Relaxed structures: Fm-3m Co2FeAl(100) on Fm-3m LiCl(100)

4 cells of Co2FeAl(100) on 5 of LiCl(100), with [01-1] along [01-3]; the film is strained by +0.7% and +0.7% in the plane and −0.8% along its normal. The learned potential PET-MAD placed the film on the substrate, for up to three pairs of terminations. DFT then relaxed up to 6 Å on each side of the interface, with the rest of the substrate held and the rest of the film rigid, and the same atoms of each slab alone.

The interface (20 Al, 40 Cl, 40 Co, 20 Fe and 40 Li atoms), relaxed in r2SCAN+rVV10:
160
Lattice="3.5939 7.1879 0 -7.1879 3.5939 0 0 0 46.08" pbc="T T F"
Cl -3.591 3.591 6.61
Cl 0.003 3.591 6.61
Cl -3.591 7.185 6.61
Cl 0.003 7.185 6.61
Cl -3.591 10.779 6.61
Li -1.794 1.8 6.786
Li -5.388 5.394 6.786
Li -1.794 5.394 6.786
Li 1.8 5.394 6.786
Li -1.794 8.988 6.786
Cl -1.797 1.794 9.217
Li -7.179 3.6 9.151
Li -3.585 3.6 9.151
Li 0.009 3.6 9.151
Cl -5.391 5.388 9.217
Cl -1.797 5.388 9.217
Cl 1.797 5.388 9.217
Li -3.585 7.194 9.151
Li 0.009 7.194 9.151
Cl -1.797 8.982 9.217
Cl 0 0 11.736
Li -1.797 1.797 11.736
Cl -3.594 3.594 11.736
Cl 0 3.594 11.736
Li -5.391 5.391 11.736
Li -1.797 5.391 11.736
Li 1.797 5.391 11.736
Cl -3.594 7.188 11.736
Cl 0 7.188 11.736
Li -1.797 8.985 11.736
Li 0 0 14.277
Cl -1.797 1.797 14.277
Li -3.594 3.594 14.277
Li 0 3.594 14.277
Cl -5.391 5.391 14.277
Cl -1.797 5.391 14.277
Cl 1.797 5.391 14.277
Li -3.594 7.188 14.277
Li 0 7.188 14.277
Cl -1.797 8.985 14.277
Cl 0 0 16.818
Li -1.797 1.797 16.818
Cl -3.594 3.594 16.818
Cl 0 3.594 16.818
Li -5.391 5.391 16.818
Li -1.797 5.391 16.818
Li 1.797 5.391 16.818
Cl -3.594 7.188 16.818
Cl 0 7.188 16.818
Li -1.797 8.985 16.818
Li 0 0 19.359
Cl -1.797 1.797 19.359
Li -3.594 3.594 19.359
Li 0 3.594 19.359
Cl -5.391 5.391 19.359
Cl -1.797 5.391 19.359
Cl 1.797 5.391 19.359
Li -3.594 7.188 19.359
Li 0 7.188 19.359
Cl -1.797 8.985 19.359
Cl -0.005 0.01 21.897
Li -1.77 1.803 21.895
Cl -3.583 3.603 21.902
Cl -0.015 3.599 21.906
Li -5.4 5.43 21.89
Li -1.802 5.37 21.898
Li 1.761 5.383 21.898
Cl -3.597 7.197 21.917
Cl -0.017 7.184 21.906
Li -1.804 9.006 21.906
Li -3.52 3.558 24.418
Li -7.113 3.686 24.423
Li -0.069 7.106 24.389
Cl -1.797 9.045 24.382
Cl -1.741 1.733 24.47
Cl 1.698 5.405 24.464
Cl -5.351 5.468 24.459
Li -3.702 7.301 24.458
Cl -1.862 5.344 24.553
Li 0.004 3.551 24.703
Co 1.039 5.311 26.933
Co -5.425 5.915 26.92
Co -0.988 1.576 26.955
Co -1.673 4.482 27.019
Co -4.639 3.188 27.107
Co -2.502 6.923 27.108
Co 0.101 7.928 27.144
Co -3.498 9.679 27.11
Fe 0.039 3.398 28.436
Fe -3.576 5.154 28.442
Al -2.643 2.559 28.504
Al -6.296 4.296 28.531
Fe 1.869 6.985 28.542
Al -4.456 7.81 28.457
Al -0.767 6.087 28.568
Fe -1.756 8.719 28.577
Co -0.864 1.611 29.913
Co -4.46 3.38 29.918
Co -1.741 4.293 29.902
Co 0.981 5.157 29.91
Co -5.356 6.069 29.892
Co -2.658 6.944 29.922
Co 0.073 7.89 29.947
Co -3.557 9.645 29.926
Fe -2.649 2.495 31.33
Al 0.049 3.384 31.327
Fe -6.247 4.278 31.324
Al -3.554 5.167 31.327
Fe -0.844 6.072 31.329
Al 1.853 6.972 31.34
Fe -4.442 7.855 31.326
Al -1.752 8.762 31.337
Co -0.851 1.581 32.735
Co -4.445 3.378 32.735
Co -1.75 4.277 32.735
Co 0.946 5.175 32.735
Co -5.344 6.073 32.735
Co -2.648 6.972 32.735
Co 0.047 7.87 32.735
Co -3.547 9.667 32.735
Al -2.648 2.479 34.135
Fe 0.047 3.378 34.135
Al -6.242 4.277 34.135
Fe -3.547 5.175 34.135
Al -0.851 6.073 34.135
Fe 1.844 6.972 34.135
Al -4.445 7.87 34.135
Fe -1.75 8.769 34.135
Co -0.851 1.581 35.536
Co -4.445 3.378 35.536
Co -1.75 4.277 35.536
Co 0.946 5.175 35.536
Co -5.344 6.073 35.536
Co -2.648 6.972 35.536
Co 0.047 7.87 35.536
Co -3.547 9.667 35.536
Fe -2.648 2.479 36.936
Al 0.047 3.378 36.936
Fe -6.242 4.277 36.936
Al -3.547 5.175 36.936
Fe -0.851 6.073 36.936
Al 1.844 6.972 36.936
Fe -4.445 7.87 36.936
Al -1.75 8.769 36.936
Co -0.851 1.581 38.336
Co -4.445 3.378 38.336
Co -1.75 4.277 38.336
Co 0.946 5.175 38.336
Co -5.344 6.073 38.336
Co -2.648 6.972 38.336
Co 0.047 7.87 38.336
Co -3.547 9.667 38.336
Al -2.648 2.479 39.736
Fe 0.047 3.378 39.736
Al -6.242 4.277 39.736
Fe -3.547 5.175 39.736
Al -0.851 6.073 39.736
Fe 1.844 6.972 39.736
Al -4.445 7.87 39.736
Fe -1.75 8.769 39.736

The strained slab of Fm-3m Co2FeAl(100) alone (20 Al, 40 Co and 20 Fe atoms), relaxed in r2SCAN+rVV10:
80
Lattice="3.5939 7.1879 0 -7.1879 3.5939 0 0 0 25.92" pbc="T T F"
Co -0.903 1.721 6.532
Co -4.497 3.518 6.532
Co -1.802 4.416 6.532
Co 0.894 5.315 6.532
Co -5.395 6.213 6.532
Co -2.7 7.112 6.532
Co -0.005 8.01 6.532
Co -3.599 9.807 6.532
Al -2.7 2.619 8.022
Al -6.294 4.416 8.022
Al -0.903 6.213 8.022
Al -4.497 8.01 8.022
Fe -0.005 3.518 8.069
Fe -3.598 5.315 8.069
Fe 1.792 7.112 8.069
Fe -1.802 8.909 8.069
Co -0.903 1.721 9.441
Co -4.497 3.518 9.441
Co -1.801 4.416 9.441
Co 0.894 5.315 9.441
Co -5.395 6.213 9.441
Co -2.7 7.112 9.441
Co -0.005 8.01 9.441
Co -3.598 9.807 9.441
Fe -2.7 2.619 10.858
Al -0.005 3.518 10.868
Fe -6.294 4.416 10.858
Al -3.598 5.315 10.868
Fe -0.903 6.213 10.858
Al 1.792 7.112 10.868
Fe -4.497 8.01 10.858
Al -1.802 8.909 10.868
Co -0.903 1.721 12.26
Co -4.497 3.518 12.26
Co -1.802 4.416 12.26
Co 0.894 5.315 12.26
Co -5.395 6.213 12.26
Co -2.7 7.112 12.26
Co -0.005 8.01 12.26
Co -3.599 9.807 12.26
Al -2.7 2.619 13.66
Fe -0.005 3.518 13.66
Al -6.294 4.416 13.66
Fe -3.599 5.315 13.66
Al -0.903 6.213 13.66
Fe 1.792 7.112 13.66
Al -4.497 8.01 13.66
Fe -1.802 8.909 13.66
Co -0.903 1.721 15.06
Co -4.497 3.518 15.06
Co -1.802 4.416 15.06
Co 0.894 5.315 15.06
Co -5.395 6.213 15.06
Co -2.7 7.112 15.06
Co -0.005 8.01 15.06
Co -3.599 9.807 15.06
Fe -2.7 2.619 16.461
Al -0.005 3.518 16.461
Fe -6.294 4.416 16.461
Al -3.599 5.315 16.461
Fe -0.903 6.213 16.461
Al 1.792 7.112 16.461
Fe -4.497 8.01 16.461
Al -1.802 8.909 16.461
Co -0.903 1.721 17.861
Co -4.497 3.518 17.861
Co -1.802 4.416 17.861
Co 0.894 5.315 17.861
Co -5.395 6.213 17.861
Co -2.7 7.112 17.861
Co -0.005 8.01 17.861
Co -3.599 9.807 17.861
Al -2.7 2.619 19.261
Fe -0.005 3.518 19.261
Al -6.294 4.416 19.261
Fe -3.599 5.315 19.261
Al -0.903 6.213 19.261
Fe 1.792 7.112 19.261
Al -4.497 8.01 19.261
Fe -1.802 8.909 19.261

The interface (20 Al, 40 Cl, 40 Co, 20 Fe and 40 Li atoms), relaxed in r2SCAN+rVV10:
160
Lattice="3.5939 7.1879 0 -7.1879 3.5939 0 0 0 48" pbc="T T F"
Cl -3.591 3.591 7.333
Cl 0.003 3.591 7.333
Cl -3.591 7.185 7.333
Cl 0.003 7.185 7.333
Cl -3.591 10.779 7.333
Li -1.794 1.8 7.51
Li -5.388 5.394 7.51
Li -1.794 5.394 7.51
Li 1.8 5.394 7.51
Li -1.794 8.988 7.51
Cl -1.797 1.794 9.94
Li -7.179 3.6 9.874
Li -3.585 3.6 9.874
Li 0.009 3.6 9.874
Cl -5.391 5.388 9.94
Cl -1.797 5.388 9.94
Cl 1.797 5.388 9.94
Li -3.585 7.194 9.874
Li 0.009 7.194 9.874
Cl -1.797 8.982 9.94
Cl 0 0 12.459
Li -1.797 1.797 12.459
Cl -3.594 3.594 12.459
Cl 0 3.594 12.459
Li -5.391 5.391 12.459
Li -1.797 5.391 12.459
Li 1.797 5.391 12.459
Cl -3.594 7.188 12.459
Cl 0 7.188 12.459
Li -1.797 8.985 12.459
Li 0 0 15
Cl -1.797 1.797 15
Li -3.594 3.594 15
Li 0 3.594 15
Cl -5.391 5.391 15
Cl -1.797 5.391 15
Cl 1.797 5.391 15
Li -3.594 7.188 15
Li 0 7.188 15
Cl -1.797 8.985 15
Cl 0 0 17.541
Li -1.797 1.797 17.541
Cl -3.594 3.594 17.541
Cl 0 3.594 17.541
Li -5.391 5.391 17.541
Li -1.797 5.391 17.541
Li 1.797 5.391 17.541
Cl -3.594 7.188 17.541
Cl 0 7.188 17.541
Li -1.797 8.985 17.541
Li 0 0 20.083
Cl -1.797 1.797 20.083
Li -3.594 3.594 20.083
Li 0 3.594 20.083
Cl -5.391 5.391 20.083
Cl -1.797 5.391 20.083
Cl 1.797 5.391 20.083
Li -3.594 7.188 20.083
Li 0 7.188 20.083
Cl -1.797 8.985 20.083
Li -1.791 1.808 22.634
Cl -7.187 3.593 22.598
Cl -3.578 3.598 22.611
Cl 0.001 3.61 22.611
Li -5.369 5.383 22.625
Li -1.789 5.399 22.608
Li 1.782 5.405 22.643
Cl -3.59 7.176 22.614
Cl -0.013 7.187 22.616
Li -1.807 8.961 22.634
Cl -1.772 1.835 25.129
Li -3.599 3.565 25.083
Li 0.045 3.587 25.081
Cl -5.35 5.371 25.127
Cl 1.764 5.419 25.139
Li -3.636 7.193 25.105
Li 0.011 7.247 25.134
Li 3.589 7.186 25.051
Cl -1.822 8.949 25.14
Cl -1.79 5.387 25.317
Al -1.726 5.407 28.197
Al -3.519 1.82 28.293
Al -7.115 3.617 28.299
Fe 1.023 6.319 28.348
Al -5.319 7.206 28.294
Fe -2.636 8.154 28.346
Fe -0.813 2.663 28.358
Fe -4.466 4.495 28.357
Co -1.728 0.916 29.636
Co -5.319 2.713 29.635
Co -2.617 3.627 29.575
Co 0.059 4.516 29.57
Co -6.215 5.412 29.637
Co -3.51 6.305 29.57
Co -0.827 7.196 29.566
Co -4.417 9.003 29.633
Fe -3.521 1.815 31.1
Al -0.829 2.723 31.09
Fe -7.115 3.613 31.116
Al -4.409 4.515 31.089
Fe -1.723 5.411 31.079
Al 0.962 6.303 31.087
Fe -5.318 7.208 31.1
Al -2.617 8.094 31.087
Co -1.726 0.917 32.47
Co -5.316 2.713 32.469
Co -2.621 3.615 32.463
Co 0.071 4.511 32.463
Co -6.215 5.412 32.47
Co -3.519 6.308 32.462
Co -0.825 7.205 32.462
Co -4.419 9.002 32.469
Al -3.52 1.816 33.895
Fe -0.825 2.714 33.895
Al -7.114 3.613 33.895
Fe -4.419 4.511 33.895
Al -1.724 5.41 33.895
Fe 0.972 6.308 33.895
Al -5.317 7.207 33.895
Fe -2.622 8.105 33.895
Co -1.724 0.917 35.296
Co -5.317 2.714 35.296
Co -2.622 3.613 35.296
Co 0.074 4.511 35.296
Co -6.216 5.41 35.296
Co -3.52 6.308 35.296
Co -0.825 7.207 35.296
Co -4.419 9.004 35.296
Fe -3.52 1.816 36.696
Al -0.825 2.714 36.696
Fe -7.114 3.613 36.696
Al -4.419 4.511 36.696
Fe -1.724 5.41 36.696
Al 0.972 6.308 36.696
Fe -5.317 7.207 36.696
Al -2.622 8.105 36.696
Co -1.724 0.917 38.096
Co -5.317 2.714 38.096
Co -2.622 3.613 38.096
Co 0.074 4.511 38.096
Co -6.216 5.41 38.096
Co -3.52 6.308 38.096
Co -0.825 7.207 38.096
Co -4.419 9.004 38.096
Al -3.52 1.816 39.496
Fe -0.825 2.714 39.496
Al -7.114 3.613 39.496
Fe -4.419 4.511 39.496
Al -1.724 5.41 39.496
Fe 0.972 6.308 39.496
Al -5.317 7.207 39.496
Fe -2.622 8.105 39.496
Co -1.724 0.917 40.897
Co -5.317 2.714 40.897
Co -2.622 3.613 40.897
Co 0.074 4.511 40.897
Co -6.216 5.41 40.897
Co -3.52 6.308 40.897
Co -0.825 7.207 40.897
Co -4.419 9.004 40.897

The strained slab of Fm-3m Co2FeAl(100) alone (20 Al, 40 Co and 20 Fe atoms), relaxed in r2SCAN+rVV10:
80
Lattice="3.5939 7.1879 0 -7.1879 3.5939 0 0 0 25.92" pbc="T T F"
Al -0.005 0.036 6.623
Al -3.599 1.833 6.623
Al 1.792 3.63 6.623
Al -1.802 5.427 6.623
Fe -0.904 2.732 6.72
Fe -4.498 4.529 6.72
Fe 0.893 6.326 6.72
Fe -2.701 8.123 6.72
Co -1.802 0.935 7.966
Co 0.893 1.834 7.966
Co -5.396 2.732 7.966
Co -2.701 3.631 7.966
Co -0.005 4.529 7.966
Co 2.69 5.428 7.966
Co -3.599 6.326 7.966
Co -0.904 7.224 7.966
Fe -0.005 0.036 9.463
Fe -3.599 1.833 9.463
Al -0.904 2.732 9.454
Fe 1.792 3.63 9.463
Al -4.498 4.529 9.454
Fe -1.802 5.427 9.463
Al 0.893 6.326 9.454
Al -2.701 8.123 9.454
Co -1.802 0.935 10.832
Co 0.893 1.833 10.832
Co -5.396 2.732 10.832
Co -2.701 3.63 10.832
Co -0.005 4.529 10.832
Co 2.69 5.427 10.832
Co -3.599 6.326 10.832
Co -0.904 7.224 10.832
Al -0.005 0.036 12.26
Al -3.599 1.833 12.26
Fe -0.904 2.732 12.26
Al 1.792 3.63 12.26
Fe -4.498 4.529 12.26
Al -1.802 5.427 12.26
Fe 0.893 6.326 12.26
Fe -2.701 8.123 12.26
Co -1.802 0.935 13.66
Co 0.893 1.833 13.66
Co -5.396 2.732 13.66
Co -2.701 3.63 13.66
Co -0.005 4.529 13.66
Co 2.69 5.427 13.66
Co -3.599 6.326 13.66
Co -0.904 7.224 13.66
Fe -0.005 0.036 15.06
Fe -3.599 1.833 15.06
Al -0.904 2.732 15.06
Fe 1.792 3.63 15.06
Al -4.498 4.529 15.06
Fe -1.802 5.427 15.06
Al 0.893 6.326 15.06
Al -2.701 8.123 15.06
Co -1.802 0.935 16.461
Co 0.893 1.833 16.461
Co -5.396 2.732 16.461
Co -2.701 3.63 16.461
Co -0.005 4.529 16.461
Co 2.69 5.427 16.461
Co -3.599 6.326 16.461
Co -0.904 7.224 16.461
Al -0.005 0.036 17.861
Al -3.599 1.833 17.861
Fe -0.904 2.732 17.861
Al 1.792 3.63 17.861
Fe -4.498 4.529 17.861
Al -1.802 5.427 17.861
Fe 0.893 6.326 17.861
Fe -2.701 8.123 17.861
Co -1.802 0.935 19.261
Co 0.893 1.833 19.261
Co -5.396 2.732 19.261
Co -2.701 3.63 19.261
Co -0.005 4.529 19.261
Co 2.69 5.427 19.261
Co -3.599 6.326 19.261
Co -0.904 7.224 19.261
